Relaxed structures: amorphous SiO2/HfO2 with an oxide layer of 50% Cs and 50% Zr

Each slab has the added oxide between SiO2 below and HfO2 above. Learned potentials melted, quenched and relaxed it. DFT then relaxed only its middle, for up to 12 steps.

A slab (Cs4Hf24O106Si24Zr4), relaxed in r2SCAN:
162
Lattice="10.5 0 0 0 10.5 0 0 0 30" pbc="T T F"
O 0.847 8.879 5.185
O 0.932 1.259 5.401
O 0.265 6.257 5.512
O 2.784 7.264 5.528
Si 1.23 7.497 5.956
Si 0.783 10.255 6.037
O 1.045 3.868 6.106
O 5.348 8.243 6.138
O 8.918 4.305 6.174
O 4.71 5.647 6.265
Si 10.377 4.962 6.419
Si 4.135 7.156 6.384
Si 1.398 2.364 6.53
O 9.794 10.191 6.633
O 8.168 1.87 6.756
O 2.973 2.084 6.832
O 4.761 0.127 6.922
O 6.418 3.913 6.952
Si 7.937 3.423 7.129
O 7.31 9.97 7.138
O 2.071 10.156 7.055
Si 5.804 9.42 7.206
Si 8.584 0.428 7.38
Si 3.33 0.616 7.461
Si 5.347 4.935 7.581
O 1.03 7.616 7.585
O 0.608 2.029 7.911
O 3.703 7.353 7.943
O 10.328 5.417 7.981
O 4.253 4.157 8.49
O 5.888 6.121 8.603
O 8.192 3.64 8.703
O 5.713 8.797 8.71
Si 0.256 6.779 8.75
O 9.165 0.664 8.902
Si 4.938 7.411 9
O 3.46 0.611 9.069
Si 0.083 1.428 9.307
O 9.326 7.372 9.274
O 1.227 6.964 10.008
Si 4.293 3.844 10.079
O 1.309 0.82 10.224
Si 7.521 4.059 10.19
O 10.012 2.521 10.321
O 5.903 3.798 10.346
Si 2.915 1.019 10.511
O 4.35 7.397 10.513
O 3.471 2.555 10.627
O 7.847 5.6 10.583
Si 8.642 7.014 10.712
O 3.492 4.992 10.877
O 7.693 8.269 11.095
O 8.18 0.515 11.192
Si 9.026 1.886 11.477
O 7.996 3.157 11.481
Si 0.83 7.539 11.518
Si 3.592 6.436 11.601
O 9.877 6.771 11.78
O 3.478 0.27 11.856
O 0.614 9.073 11.885
Si 7.565 9.686 11.919
O 6.008 10.065 12.082
O 2.145 6.88 12.226
O 9.996 1.569 12.685
O 4.443 6.17 12.93
Si 4.631 10.17 12.915
Cs 1.084 4.048 13.287
O 8.384 9.482 13.298
O 4.238 8.68 13.377
Zr 10.249 10.128 13.521
Cs 6.13 3.8 13.857
Si 4.696 7.284 14.138
O 4.838 0.663 14.228
O 6.25 6.892 14.425
O 0.564 8.827 14.79
O 10.218 0.948 15.08
O 3.694 7.069 15.382
O 6.032 9.225 15.394
Si 5.828 0.286 15.585
O 7.148 1.245 15.558
O 3.935 4.282 15.916
Zr 7.282 7.764 15.925
O 9.131 6.706 16.075
Cs 2.43 1.709 16.294
O 1.229 4.764 16.279
O 8.537 9.385 16.354
Zr 8.977 1.202 16.52
O 9.128 3.327 16.549
Hf 10.353 8.561 16.557
Zr 3.033 5.681 16.678
O 5.154 0.5 17.035
Hf 9.945 5.069 16.956
O 6.384 6.9 17.425
O 0.271 10.365 17.398
Cs 5.983 3.42 17.608
O 0.913 7.087 17.574
O 3.977 5.751 18.637
O 8.928 1.373 18.702
O 3.647 1.551 18.892
O 9.645 5.43 18.929
O 4.01 8.698 18.909
O 9.327 8.549 18.998
Hf 5.006 0.107 19.058
Hf 5.476 7.228 19.142
Hf 10.396 0.014 19.365
Hf 0.303 7.135 19.493
O 6.464 9.031 19.502
O 1.983 3.815 19.848
O 1.209 8.994 19.84
O 6.367 1.135 20.002
O 7.198 3.713 20.013
O 1.055 1.193 20.296
O 7.056 6.675 20.308
Hf 8.058 1.939 20.494
Hf 2.779 2.074 20.532
Hf 3.204 5.15 20.499
Hf 8.418 5.08 20.584
O 1.857 6.704 20.613
Hf 8.056 8.533 20.569
Hf 2.971 8.598 20.636
O 4.358 7.031 21.023
O 3.931 10.411 20.986
O 9.049 10.405 20.986
O 9.457 3.441 21.143
O 4.22 3.523 21.133
O 9.48 6.995 21.107
O 2.973 1.725 22.717
O 8.221 1.723 22.714
O 2.968 5.217 22.719
O 8.218 5.217 22.721
O 2.972 8.716 22.721
O 8.22 8.714 22.719
O 0.246 1.719 22.914
O 5.497 1.718 22.909
O 0.244 5.218 22.923
O 5.495 5.217 22.916
O 0.246 8.716 22.917
O 5.496 8.717 22.914
Hf 4.38 3.467 23.202
Hf 9.631 3.468 23.206
Hf 4.381 6.965 23.203
Hf 9.631 6.968 23.209
Hf 4.384 10.468 23.203
Hf 9.634 10.468 23.201
Hf 1.718 1.719 24.301
Hf 6.968 1.719 24.298
Hf 1.717 5.216 24.306
Hf 6.966 5.216 24.304
Hf 1.717 8.716 24.305
Hf 6.966 8.716 24.302
O 0.569 3.466 24.733
O 3.009 3.467 24.676
O 5.819 3.466 24.727
O 8.26 3.467 24.678
O 0.568 6.97 24.737
O 3.008 6.967 24.674
O 5.818 6.968 24.73
O 8.258 6.968 24.679
O 0.571 10.469 24.727
O 3.011 10.47 24.673
O 5.821 10.47 24.727
O 8.26 10.47 24.668
